Relaxed structures from a DFT study of these cases:
- a layer of atomic O on the Ru(0001) surface; 5.2 O atoms/nm²
- subsurface interstitial O under the Ru(0001) surface
- inward diffusion of O at the Ru(0001) surface
- outward diffusion of O at the Ru(0001) surface
- the transition state for diffusion of O into the Ru(0001) surface

They can include metastable forms, forms that only their symmetry keeps from distorting, and reference structures, such as a clean host or a free molecule. Many lattices were held, and may come from another functional. Learned potentials proposed many of the starting structures, and made any amorphous part.

A slab (3 O and 54 Ru atoms), relaxed in rev-vdW-DF2 with the first 18 atoms held:
57
Lattice="8.127 0 0 -4.0635 7.0382 0 0 0 24.2" pbc="T T F"
Ru 0 1.564 5.5
Ru 2.709 1.564 5.5
Ru 5.418 1.564 5.5
Ru -1.355 3.91 5.5
Ru 1.354 3.91 5.5
Ru 4.064 3.91 5.5
Ru -2.709 6.256 5.5
Ru 0 6.256 5.5
Ru 2.709 6.256 5.5
Ru 1.355 0.782 7.637
Ru 4.064 0.782 7.637
Ru 6.772 0.782 7.637
Ru 0 3.128 7.637
Ru 2.709 3.128 7.637
Ru 5.418 3.128 7.637
Ru -1.355 5.474 7.637
Ru 1.355 5.474 7.637
Ru 4.064 5.474 7.637
Ru 0 1.564 9.745
Ru 4.064 3.91 9.745
Ru 0 6.256 9.745
Ru 2.709 1.564 9.764
Ru 5.418 1.564 9.764
Ru -1.354 3.91 9.764
Ru 1.355 3.91 9.764
Ru -2.709 6.256 9.764
Ru 2.709 6.256 9.764
Ru 1.355 0.783 11.916
Ru 4.064 0.783 11.916
Ru 6.773 0.783 11.916
Ru 0 3.129 11.916
Ru 2.709 3.129 11.916
Ru 5.419 3.129 11.916
Ru -1.354 5.475 11.916
Ru 1.355 5.475 11.916
Ru 4.064 5.475 11.916
Ru 0.001 1.566 14.027
Ru 4.064 3.912 14.027
Ru 0.001 6.258 14.027
Ru 2.71 1.566 14.076
Ru 5.419 1.566 14.076
Ru -1.354 3.912 14.076
Ru 1.355 3.912 14.076
Ru -2.708 6.258 14.076
Ru 2.71 6.258 14.076
Ru 1.352 0.785 16.145
Ru 4.064 0.781 16.145
Ru 6.776 0.785 16.145
Ru 0.001 3.127 16.145
Ru 2.712 3.131 16.145
Ru 5.415 3.132 16.145
Ru -1.351 5.477 16.145
Ru 1.352 5.478 16.145
Ru 4.064 5.473 16.145
O 0 1.566 17.409
O 4.064 3.912 17.409
O 0 6.258 17.409

A slab (3 O and 54 Ru atoms), relaxed in rev-vdW-DF2 with the first 18 atoms held:
57
Lattice="8.127 0 0 -4.0635 7.0382 0 0 0 24.2" pbc="T T F"
Ru 0 1.564 5.5
Ru 2.709 1.564 5.5
Ru 5.418 1.564 5.5
Ru -1.355 3.91 5.5
Ru 1.354 3.91 5.5
Ru 4.064 3.91 5.5
Ru -2.709 6.256 5.5
Ru 0 6.256 5.5
Ru 2.709 6.256 5.5
Ru 1.355 0.782 7.637
Ru 4.064 0.782 7.637
Ru 6.772 0.782 7.637
Ru 0 3.128 7.637
Ru 2.709 3.128 7.637
Ru 5.418 3.128 7.637
Ru -1.355 5.474 7.637
Ru 1.355 5.474 7.637
Ru 4.064 5.474 7.637
Ru 0.001 1.566 9.747
Ru -1.352 3.909 9.748
Ru 4.064 3.908 9.742
Ru 2.707 1.562 9.765
Ru 5.418 1.564 9.766
Ru 1.351 3.906 9.766
Ru -2.705 6.261 9.766
Ru -0.003 6.258 9.76
Ru 2.708 6.26 9.757
Ru 1.352 0.779 11.932
Ru 4.067 0.785 11.921
Ru 6.77 0.781 11.914
Ru -0.001 3.132 11.929
Ru 2.71 3.135 11.91
Ru 5.415 3.131 11.905
Ru -1.358 5.471 11.92
Ru 1.358 5.473 11.899
Ru 4.062 5.471 11.889
Ru 0.001 1.566 14.026
Ru -1.352 3.904 14.049
Ru 4.06 3.903 14.035
Ru -0.004 6.257 14.047
Ru 2.704 1.56 14.063
Ru 5.425 1.574 14.088
Ru 1.345 3.895 14.081
Ru -2.703 6.264 14.082
Ru 2.708 6.269 14.056
Ru 4.069 0.732 16.11
Ru 2.682 3.125 16.143
Ru 1.348 5.516 16.092
Ru 4.037 5.494 16.135
Ru 1.408 0.74 16.165
Ru 6.716 0.725 16.164
Ru 0.04 3.141 16.195
Ru 5.39 3.12 16.197
Ru -1.333 5.563 16.165
O 0.002 1.463 17.368
O 3.97 3.948 17.398
O -1.33 4 17.376

A slab (3 O and 54 Ru atoms), relaxed in rev-vdW-DF2 with the first 18 atoms held:
57
Lattice="8.127 0 0 -4.0635 7.0382 0 0 0 24.2" pbc="T T F"
Ru 0 1.564 5.5
Ru 2.709 1.564 5.5
Ru 5.418 1.564 5.5
Ru -1.355 3.91 5.5
Ru 1.354 3.91 5.5
Ru 4.064 3.91 5.5
Ru -2.709 6.256 5.5
Ru 0 6.256 5.5
Ru 2.709 6.256 5.5
Ru 1.355 0.782 7.637
Ru 4.064 0.782 7.637
Ru 6.772 0.782 7.637
Ru 0 3.128 7.637
Ru 2.709 3.128 7.637
Ru 5.418 3.128 7.637
Ru -1.355 5.474 7.637
Ru 1.355 5.474 7.637
Ru 4.064 5.474 7.637
Ru -0.001 1.564 9.748
Ru 4.062 3.913 9.74
Ru 2.708 1.562 9.764
Ru 5.42 1.56 9.76
Ru -1.354 3.911 9.767
Ru 1.35 3.913 9.761
Ru -2.711 6.257 9.759
Ru 0.001 6.257 9.76
Ru 2.709 6.259 9.76
Ru 1.358 0.779 11.925
Ru 4.061 0.784 11.92
Ru 6.769 0.769 11.926
Ru 0.009 3.139 11.916
Ru 2.714 3.134 11.888
Ru 5.404 3.138 11.913
Ru -1.361 5.476 11.911
Ru 1.362 5.475 11.93
Ru 4.055 5.472 11.91
Ru 0.025 1.565 13.981
Ru 5.409 1.574 14.021
Ru 4.04 3.915 14.029
Ru -1.342 3.95 14.04
Ru -0.005 6.255 14.048
Ru 2.693 1.557 14.086
Ru 1.361 3.894 14.073
Ru -2.72 6.262 14.085
Ru 2.729 6.292 14.127
O 6.746 1.864 15.634
Ru 4.035 0.692 16.123
Ru 1.238 5.447 16.12
Ru -1.322 5.489 16.112
Ru 1.458 0.742 16.212
Ru 2.71 3.118 16.162
Ru 5.347 3.106 16.182
Ru 0.118 3.217 16.25
Ru 4.102 5.414 16.186
Ru 6.778 0.275 16.709
O 0.262 1.598 17.478
O 4.043 3.882 17.457

A slab (3 O and 54 Ru atoms), relaxed in rev-vdW-DF2 with the first 18 atoms held:
57
Lattice="8.127 0 0 -4.0635 7.0382 0 0 0 24.2" pbc="T T F"
Ru 0 1.564 5.5
Ru 2.709 1.564 5.5
Ru 5.418 1.564 5.5
Ru -1.355 3.91 5.5
Ru 1.354 3.91 5.5
Ru 4.064 3.91 5.5
Ru -2.709 6.256 5.5
Ru 0 6.256 5.5
Ru 2.709 6.256 5.5
Ru 1.355 0.782 7.637
Ru 4.064 0.782 7.637
Ru 6.772 0.782 7.637
Ru 0 3.128 7.637
Ru 2.709 3.128 7.637
Ru 5.418 3.128 7.637
Ru -1.355 5.474 7.637
Ru 1.355 5.474 7.637
Ru 4.064 5.474 7.637
Ru -0.002 1.563 9.744
Ru 4.063 3.91 9.741
Ru 2.707 1.561 9.761
Ru 5.419 1.558 9.762
Ru -1.352 3.909 9.762
Ru 1.351 3.909 9.761
Ru -2.709 6.259 9.761
Ru 0.002 6.257 9.76
Ru 2.704 6.26 9.761
Ru 1.356 0.777 11.92
Ru 4.06 0.786 11.928
Ru 6.77 0.78 11.935
Ru -0.004 3.131 11.92
Ru 2.712 3.13 11.89
Ru 5.413 3.129 11.899
Ru -1.363 5.469 11.913
Ru 1.356 5.469 11.928
Ru 4.062 5.47 11.899
Ru 0.014 1.572 14.016
Ru 4.053 3.904 14.036
Ru -0.006 6.252 14.043
Ru 2.688 1.568 14.063
Ru 5.424 1.565 14.071
Ru -1.343 3.899 14.073
Ru 1.347 3.889 14.062
Ru -2.713 6.272 14.073
Ru 2.713 6.261 14.071
Ru 4.09 0.711 16.149
Ru 2.704 3.125 16.143
Ru 5.42 3.146 16.138
Ru -1.347 5.478 16.11
Ru 1.308 5.532 16.149
Ru 4.082 5.466 16.139
Ru 1.412 0.747 16.16
Ru 6.688 0.733 16.198
Ru -0.002 3.194 16.16
O 0.04 1.586 17.329
O 4.066 3.911 17.391
O 1.282 6.995 17.568

A slab (3 O and 54 Ru atoms), relaxed in rev-vdW-DF2 with the first 18 atoms held:
57
Lattice="8.127 0 0 -4.0635 7.0382 0 0 0 24.2" pbc="T T F"
Ru 0 1.564 5.5
Ru 2.709 1.564 5.5
Ru 5.418 1.564 5.5
Ru -1.355 3.91 5.5
Ru 1.354 3.91 5.5
Ru 4.064 3.91 5.5
Ru -2.709 6.256 5.5
Ru 0 6.256 5.5
Ru 2.709 6.256 5.5
Ru 1.355 0.782 7.637
Ru 4.064 0.782 7.637
Ru 6.772 0.782 7.637
Ru 0 3.128 7.637
Ru 2.709 3.128 7.637
Ru 5.418 3.128 7.637
Ru -1.355 5.474 7.637
Ru 1.355 5.474 7.637
Ru 4.064 5.474 7.637
Ru -0.001 1.565 9.745
Ru 4.063 3.91 9.739
Ru 2.702 1.539 9.758
Ru 5.423 1.539 9.758
Ru -1.33 3.918 9.758
Ru 1.328 3.918 9.758
Ru -2.691 6.275 9.758
Ru -0.001 6.257 9.764
Ru 2.689 6.275 9.758
Ru 2.552 3.04 11.818
Ru 5.571 3.039 11.818
Ru 4.061 5.654 11.818
Ru 1.386 0.764 11.997
Ru 4.061 0.78 11.976
Ru 6.737 0.764 11.997
Ru -0.002 3.167 11.997
Ru -1.354 5.476 11.976
Ru 1.35 5.476 11.977
O 4.062 3.911 12.612
Ru -0.003 1.565 14.075
Ru -0.004 6.258 14.113
Ru 2.688 1.579 14.185
Ru 5.433 1.578 14.186
Ru -1.359 3.889 14.185
Ru 1.354 3.889 14.186
Ru -2.733 6.266 14.185
Ru 2.726 6.266 14.186
Ru 4.06 3.911 14.506
Ru 4.06 0.709 16.204
Ru -1.294 5.512 16.204
Ru 1.287 5.512 16.204
Ru 1.417 0.745 16.26
Ru 6.704 0.745 16.261
Ru -0.003 3.205 16.261
Ru 2.646 3.094 16.368
Ru 5.476 3.094 16.368
Ru 4.061 5.544 16.368
O -0.003 1.565 17.43
O 4.061 3.911 17.53

A slab (3 O and 54 Ru atoms), relaxed in rev-vdW-DF2 with the first 18 atoms held:
57
Lattice="8.127 0 0 -4.0635 7.0382 0 0 0 24.2" pbc="T T F"
Ru 0 1.564 5.5
Ru 2.709 1.564 5.5
Ru 5.418 1.564 5.5
Ru -1.355 3.91 5.5
Ru 1.354 3.91 5.5
Ru 4.064 3.91 5.5
Ru -2.709 6.256 5.5
Ru 0 6.256 5.5
Ru 2.709 6.256 5.5
Ru 1.355 0.782 7.637
Ru 4.064 0.782 7.637
Ru 6.772 0.782 7.637
Ru 0 3.128 7.637
Ru 2.709 3.128 7.637
Ru 5.418 3.128 7.637
Ru -1.355 5.474 7.637
Ru 1.355 5.474 7.637
Ru 4.064 5.474 7.637
Ru 0.002 1.565 9.746
Ru 4.054 3.905 9.745
Ru 0.009 6.261 9.747
Ru 2.702 1.566 9.764
Ru 5.421 1.551 9.752
Ru -1.345 3.904 9.757
Ru 1.352 3.903 9.764
Ru -2.709 6.267 9.757
Ru 2.7 6.265 9.752
Ru 1.358 0.798 11.936
Ru 4.062 0.785 11.944
Ru 6.771 0.781 11.946
Ru 5.411 3.026 11.865
Ru 0.016 3.122 11.935
Ru 2.686 3.114 11.91
Ru -1.241 5.539 11.853
Ru 1.357 5.471 11.944
Ru 3.972 5.519 11.865
O -2.685 4.705 13.104
Ru 0.001 1.564 14.027
Ru 5.44 1.539 14.135
Ru 2.677 1.568 14.129
Ru 3.942 3.84 14.138
Ru 1.343 3.88 14.129
Ru 0.003 6.257 14.112
Ru 2.699 6.287 14.135
Ru -1.232 3.809 14.215
Ru -2.734 6.412 14.215
Ru 4.078 0.729 16.171
Ru 6.714 0.748 16.238
Ru 2.708 3.127 16.233
Ru 5.443 3.103 16.238
Ru -1.297 5.507 16.194
Ru 1.317 5.513 16.17
Ru 4.055 5.508 16.238
Ru 1.445 0.754 16.295
Ru 0.021 3.221 16.295
O -0.003 1.562 17.414
O 4.085 3.922 17.447

A slab (3 O and 54 Ru atoms), relaxed in rev-vdW-DF2 with the first 18 atoms held:
57
Lattice="8.127 0 0 -4.0635 7.0382 0 0 0 24.2" pbc="T T F"
Ru 0 1.564 5.5
Ru 2.709 1.564 5.5
Ru 5.418 1.564 5.5
Ru -1.355 3.91 5.5
Ru 1.354 3.91 5.5
Ru 4.064 3.91 5.5
Ru -2.709 6.256 5.5
Ru 0 6.256 5.5
Ru 2.709 6.256 5.5
Ru 1.355 0.782 7.637
Ru 4.064 0.782 7.637
Ru 6.772 0.782 7.637
Ru 0 3.128 7.637
Ru 2.709 3.128 7.637
Ru 5.418 3.128 7.637
Ru -1.355 5.474 7.637
Ru 1.355 5.474 7.637
Ru 4.064 5.474 7.637
Ru 0.002 1.547 9.747
Ru 4.045 3.917 9.743
Ru 5.418 1.541 9.756
Ru 2.707 1.564 9.76
Ru -1.352 3.908 9.753
Ru 1.372 3.919 9.756
Ru -2.723 6.268 9.76
Ru 0.014 6.27 9.758
Ru 2.708 6.261 9.764
Ru 0.15 3.037 11.838
Ru 5.26 3.047 11.833
Ru -1.352 5.646 11.84
Ru 1.332 0.761 11.986
Ru 4.087 0.77 11.972
Ru 6.771 0.772 11.984
Ru 2.707 3.161 11.953
Ru 1.362 5.48 11.97
Ru 4.053 5.474 11.952
O -1.358 3.905 12.642
Ru -0.005 1.572 14.091
Ru 2.695 1.563 14.137
Ru 4.048 3.905 14.12
Ru -0.008 6.262 14.149
Ru 2.71 6.265 14.147
Ru 5.427 1.575 14.167
Ru 1.328 3.886 14.183
Ru -2.706 6.257 14.178
Ru -1.36 3.877 14.54
Ru 4.059 0.742 16.194
Ru 2.691 3.125 16.237
Ru 1.318 5.513 16.207
Ru 4.048 5.494 16.237
Ru 1.416 0.746 16.263
Ru 6.712 0.742 16.269
Ru -1.311 5.583 16.305
Ru 5.379 3.073 16.373
Ru 0.066 3.172 16.393
O 0.011 1.505 17.474
O 4.003 3.937 17.503

A slab (3 O and 54 Ru atoms), relaxed in rev-vdW-DF2 with the first 18 atoms held:
57
Lattice="8.127 0 0 -4.0635 7.0382 0 0 0 24.2" pbc="T T F"
Ru 0 1.564 5.5
Ru 2.709 1.564 5.5
Ru 5.418 1.564 5.5
Ru -1.355 3.91 5.5
Ru 1.354 3.91 5.5
Ru 4.064 3.91 5.5
Ru -2.709 6.256 5.5
Ru 0 6.256 5.5
Ru 2.709 6.256 5.5
Ru 1.355 0.782 7.637
Ru 4.064 0.782 7.637
Ru 6.772 0.782 7.637
Ru 0 3.128 7.637
Ru 2.709 3.128 7.637
Ru 5.418 3.128 7.637
Ru -1.355 5.474 7.637
Ru 1.355 5.474 7.637
Ru 4.064 5.474 7.637
Ru -0.003 1.562 9.741
Ru 4.068 3.913 9.75
Ru 2.706 1.56 9.763
Ru 5.418 1.561 9.753
Ru -1.353 3.908 9.763
Ru 1.349 3.911 9.763
Ru -2.71 6.259 9.763
Ru -0.001 6.256 9.757
Ru 2.706 6.259 9.752
Ru 1.342 0.771 11.921
Ru 4.072 0.779 11.919
Ru 6.767 0.779 11.932
Ru -0.017 3.124 11.921
Ru 2.712 3.131 11.898
Ru 5.421 3.121 11.907
Ru -1.36 5.473 11.914
Ru 1.355 5.483 11.919
Ru 4.059 5.481 11.907
Ru 2.699 1.443 14.007
Ru -0.008 1.561 14.047
Ru 1.244 3.963 14.007
Ru 4.162 3.968 13.998
Ru 5.427 1.559 14.102
Ru -1.349 3.879 14.11
Ru -2.736 6.279 14.112
Ru 0.018 6.268 14.085
Ru 2.708 6.267 14.102
O 2.696 3.121 15
Ru -1.298 5.51 16.121
Ru 1.415 0.748 16.239
Ru 4.074 0.724 16.166
Ru 6.737 0.762 16.192
Ru 0 3.202 16.238
Ru 5.425 3.156 16.227
Ru 1.306 5.515 16.166
Ru 4.088 5.465 16.228
Ru 2.784 3.164 16.885
O -0.006 1.564 17.385
O 4.347 4.075 17.683

A slab (3 O and 54 Ru atoms), relaxed in rev-vdW-DF2 with the first 18 atoms held:
57
Lattice="8.127 0 0 -4.0635 7.0382 0 0 0 24.2" pbc="T T F"
Ru 0 1.564 5.5
Ru 2.709 1.564 5.5
Ru 5.418 1.564 5.5
Ru -1.355 3.91 5.5
Ru 1.354 3.91 5.5
Ru 4.064 3.91 5.5
Ru -2.709 6.256 5.5
Ru 0 6.256 5.5
Ru 2.709 6.256 5.5
Ru 1.355 0.782 7.637
Ru 4.064 0.782 7.637
Ru 6.772 0.782 7.637
Ru 0 3.128 7.637
Ru 2.709 3.128 7.637
Ru 5.418 3.128 7.637
Ru -1.355 5.474 7.637
Ru 1.355 5.474 7.637
Ru 4.064 5.474 7.637
Ru 0 1.566 9.748
Ru 4.061 3.909 9.745
Ru 2.708 1.564 9.761
Ru 5.418 1.561 9.763
Ru -1.352 3.91 9.763
Ru 1.351 3.907 9.76
Ru -2.709 6.262 9.76
Ru 0.001 6.259 9.758
Ru 2.706 6.26 9.77
Ru 1.359 0.788 11.934
Ru 4.054 0.787 11.922
Ru 6.772 0.781 11.92
Ru -0.004 3.132 11.93
Ru 2.708 3.119 11.91
Ru 5.411 3.134 11.906
Ru -1.364 5.478 11.9
Ru 1.348 5.475 11.922
Ru 4.067 5.479 11.897
Ru -0.005 1.563 14.034
Ru 1.355 3.908 14.043
Ru 4.078 3.911 14
Ru -0.023 6.248 14.036
Ru 2.706 1.591 14.116
Ru 5.423 1.564 14.054
Ru -1.364 3.901 14.072
Ru -2.716 6.281 14.07
Ru 2.712 6.292 14.053
O 2.647 4.138 15.701
Ru 4.163 0.677 16.102
Ru -1.337 5.479 16.089
Ru 1.276 0.752 16.177
Ru 6.709 0.765 16.168
Ru -0.045 3.148 16.193
Ru 5.458 3.115 16.187
Ru 1.214 5.496 16.15
Ru 4.161 5.516 16.194
Ru 2.858 2.558 16.786
O -0.101 1.568 17.426
O 4.327 3.983 17.514

A slab (3 O and 54 Ru atoms), relaxed in rev-vdW-DF2 with the first 18 atoms held:
57
Lattice="8.127 0 0 -4.0635 7.0382 0 0 0 24.2" pbc="T T F"
Ru 0 1.564 5.5
Ru 2.709 1.564 5.5
Ru 5.418 1.564 5.5
Ru -1.355 3.91 5.5
Ru 1.354 3.91 5.5
Ru 4.064 3.91 5.5
Ru -2.709 6.256 5.5
Ru 0 6.256 5.5
Ru 2.709 6.256 5.5
Ru 1.355 0.782 7.637
Ru 4.064 0.782 7.637
Ru 6.772 0.782 7.637
Ru 0 3.128 7.637
Ru 2.709 3.128 7.637
Ru 5.418 3.128 7.637
Ru -1.355 5.474 7.637
Ru 1.355 5.474 7.637
Ru 4.064 5.474 7.637
Ru 5.42 1.501 9.716
Ru -1.299 3.94 9.716
Ru 4.012 3.939 9.707
Ru 0.007 1.56 9.767
Ru 2.701 1.556 9.78
Ru 1.352 3.907 9.783
Ru -2.706 6.267 9.78
Ru -0.001 6.257 9.778
Ru 2.71 6.26 9.783
Ru 5.417 3.129 11.572
Ru 2.705 3.135 11.932
Ru 4.055 5.474 11.932
Ru 1.364 0.776 11.979
Ru 4.064 0.771 11.952
Ru 6.769 0.771 11.961
Ru 0.008 3.136 11.961
Ru -1.345 5.479 11.952
Ru 1.357 5.472 11.995
O 5.41 3.132 13.453
Ru 0.001 1.563 14.063
Ru -0.019 6.267 14.132
Ru 2.7 1.557 14.161
Ru 1.344 3.858 14.164
Ru -2.708 6.266 14.161
Ru 2.749 6.291 14.164
Ru 5.424 1.398 14.267
Ru -1.208 3.988 14.267
Ru 3.908 3.999 14.25
Ru 1.319 5.494 16.22
Ru 1.419 0.744 16.283
Ru 4.057 0.711 16.254
Ru 6.732 0.732 16.317
Ru 2.691 3.096 16.289
Ru 5.463 3.101 16.316
Ru 0.022 3.187 16.317
Ru -1.297 5.514 16.254
Ru 4.081 5.505 16.289
O 0.034 1.544 17.482
O 4.068 3.907 17.492
